Relaxed surfaces of HgAl2Li2S5 (C2)

Miller indices refer to the conventional cell with roughly a = 12.3 Å, b = 5.5 Å, c = 12.3 Å, beta = 90.3°. A slab's termination, or an adsorbate's site, needn't be the most stable one. Unless it was free, the lattice is the bulk crystal's, which may come from another functional.

A (001) slab (4 Al, 2 Hg, 4 Li and 10 S atoms), relaxed in r2SCAN with the first 8 atoms held:
20
Lattice="5.5632 0 0 -2.7816 5.9715 0 0 0 26.0131" pbc="T T F"
Al 4.234 1.602 10.743
S 2.801 3.277 11.315
Li -1.399 5.186 11.942
S 0.02 1.131 12.472
Li 1.369 2.915 13.275
S -0.271 4.527 13.999
Hg 4.081 0.427 14.263
S 2.712 2.485 15.334
Li -1.323 3.007 7.439
S 2.536 4.454 7.653
Li 1.164 0.079 8.664
S 0.084 2.187 9.065
Al 1.527 3.93 9.527
S 0.244 5.724 10.186
Al -1.301 4.054 15.9
S 0.283 0.034 16.371
Al 1.429 1.945 17.164
S -0.056 3.545 17.664
Hg 4.009 0.128 17.964
S 2.367 1.38 19.071

A (001) slab (4 Al, 2 Hg, 4 Li and 10 S atoms), relaxed in r2SCAN with the first 7 atoms held:
20
Lattice="5.5632 0 0 -2.7816 5.9715 0 0 0 25.6657" pbc="T T F"
S 0.231 5.74 11.16
Al 4.234 1.602 11.73
S 2.801 3.277 12.302
Li -1.399 5.186 12.93
S 0.02 1.131 13.46
Li 1.369 2.915 14.263
S -0.271 4.527 14.987
S 2.365 1.026 7.023
Hg 1.212 5.547 7.68
Li 3.885 2.536 8.009
S 2.843 4.403 8.919
Li 1.45 0.452 9.225
S -0.017 2.262 9.986
Al 1.445 3.899 10.614
Hg 4.154 0.341 15.287
S 2.763 2.515 16.303
Al -1.363 4.263 16.914
S 0.108 0.05 17.534
Al 0.985 2.075 17.525
S -0.089 3.599 18.609
